Relaxed surfaces of In2Mg24Te13Se13 (R3)

Miller indices refer to the conventional cell with roughly a = 15.8 Å, c = 21.6 Å. A slab's termination, or an adsorbate's site, needn't be the most stable one. Unless it was free, the lattice is the bulk crystal's, which may come from another functional.

A (10-11) slab (2 In, 24 Mg, 13 Se and 13 Te atoms), relaxed in r2SCAN with the first 20 atoms held:
52
Lattice="11.6567 0 0 -0.7275 11.634 0 0 0 26.1005" pbc="T T F"
Mg 2.655 2.352 11.024
Se 5.008 3.196 11.462
Mg 1.089 6.674 11.542
Te 3.726 7.45 11.464
Mg -0.488 10.483 11.881
Se 1.869 11.56 12.051
Mg 10.032 3.213 12.465
Te 0.977 4.061 12.478
Mg 8.748 7.093 12.875
Se -0.492 8.13 13.024
Te 10.128 0.548 13.365
Mg 6.77 11.204 13.408
Mg 6.056 3.431 13.761
Se 8.445 4.628 13.887
Mg 4.336 7.685 14.135
Te 6.937 8.636 14.355
Mg 2.869 11.619 14.466
Se 5.986 1.041 14.875
Mg 1.759 4.277 15.097
Te 4.37 5.119 15.176
Te 5.791 2.643 7.177
Mg 3.666 1.097 7.669
Te 2.954 10.03 7.805
Mg 0.538 9.115 8.469
Se 1.813 2.506 8.63
In 4.243 4.916 8.796
Te 0.454 6.459 8.769
Mg 11.306 1.453 9.138
Mg 9.635 5.755 9.426
Se 10.283 10.554 9.431
Mg 6.549 2.139 9.732
Te 9.22 3.058 9.796
Mg 8.029 9.439 10.003
Se 7.803 7.034 10.484
Mg 3.473 10.026 10.571
Te 6.065 11.152 10.717
Mg 0.127 8.325 15.466
Se 2.759 9.135 15.666
In 11.197 0.713 16.037
Te 2.122 1.691 16.173
Mg 9.428 4.652 16.308
Se 0.238 5.876 16.376
Mg 7.523 0.797 16.902
Mg 2.467 6.75 17.045
Mg 7.928 8.806 17.072
Se 9.517 2.271 17.291
Te 10.492 9.872 17.301
Mg 5.603 5.921 17.618
Mg 4.315 9.299 17.778
Te 8.167 6.237 18.165
Se 6.394 10.462 18.341
Se 3.888 7.137 18.991

A (10-11) slab (2 In, 24 Mg, 13 Se and 13 Te atoms), relaxed in r2SCAN with the first 20 atoms held:
52
Lattice="11.6567 0 0 -0.7275 11.634 0 0 0 25.2493" pbc="T T F"
Se 4.281 3.88 10.611
Te 2.999 8.133 10.612
Mg 0.362 7.357 10.691
Mg 10.441 11.166 11.03
Se 1.869 0.61 11.2
Mg 9.305 3.896 11.614
Te 0.249 4.745 11.626
Mg 8.02 7.776 12.023
Se 10.437 8.813 12.172
Te 9.4 1.231 12.513
Mg 6.77 0.254 12.557
Mg 5.328 4.114 12.91
Se 7.717 5.311 13.036
Mg 3.609 8.369 13.284
Te 6.209 9.319 13.504
Mg 2.869 0.669 13.615
Se 5.258 1.724 14.023
Mg 1.031 4.961 14.246
Te 3.643 5.802 14.325
Mg -0.291 8.786 14.598
Te 2.234 10.988 6.936
Mg -0.052 9.932 7.533
Se 1.29 3.238 7.805
In 2.601 5.833 7.795
Te -0.326 7.24 7.907
Mg 10.798 2.195 8.231
Mg 8.899 6.421 8.607
Se 9.617 11.294 8.568
Te 8.528 3.695 8.839
Mg 7.423 10.119 9.123
Mg 6.031 2.695 9.408
Se 7.092 7.73 9.63
Mg 2.646 10.701 9.578
Te 6.063 0.048 9.873
Mg 1.974 2.966 10.191
Se 2.177 9.767 14.922
In 10.241 1.216 15.235
Te 1.254 2.306 15.195
Mg 8.729 5.329 15.488
Se -0.344 6.478 15.695
Mg 3.731 3.253 15.809
Mg 7.297 9.486 16.162
Mg 1.963 7.25 16.348
Te 9.927 10.408 16.363
Se 8.888 2.967 16.499
Mg 6.605 1.843 16.681
Mg 3.83 9.792 17.039
Te 7.622 7.01 17.305
Se 5.832 11.104 17.467
Mg 5.134 6.076 17.64
Te 4.846 3.388 18.185
Se 3.295 7.713 18.326
